Relaxed crystal structures

K2Fe(CO3)2 (C2/m), relaxed in r2SCAN+U:
{"group": "C2/m", "cell": {"a": 9.042, "b": 5.218, "c": 6.404, "beta": 117.3}, "sites": [["K", "4i", 0.2091, 0, 0.6295], ["Fe", "2a", 0, 0, 0], ["C", "4i", 0.407, 0, 0.216], ["O", "4i", 0.2661, 0, 0.2199], ["O", "8j", 0.0193, 0.2863, 0.7783]]}

FeP2O4F4 (C2), relaxed in r2SCAN+U:
{"group": "C2", "cell": {"a": 8.467, "b": 7.937, "c": 5.06, "beta": 99.02}, "sites": [["Fe", "2a", 0, 0, 0], ["P", "4c", 0.2753, 0.1813, 0.6792], ["O", "4c", 0.1291, 0.1091, 0.7598], ["F", "4c", 0.2473, 0.1962, 0.3699], ["O", "4c", 0.161, 0.8436, 0.2088], ["F", "4c", -0.091, 0.5469, 0.7167]]}
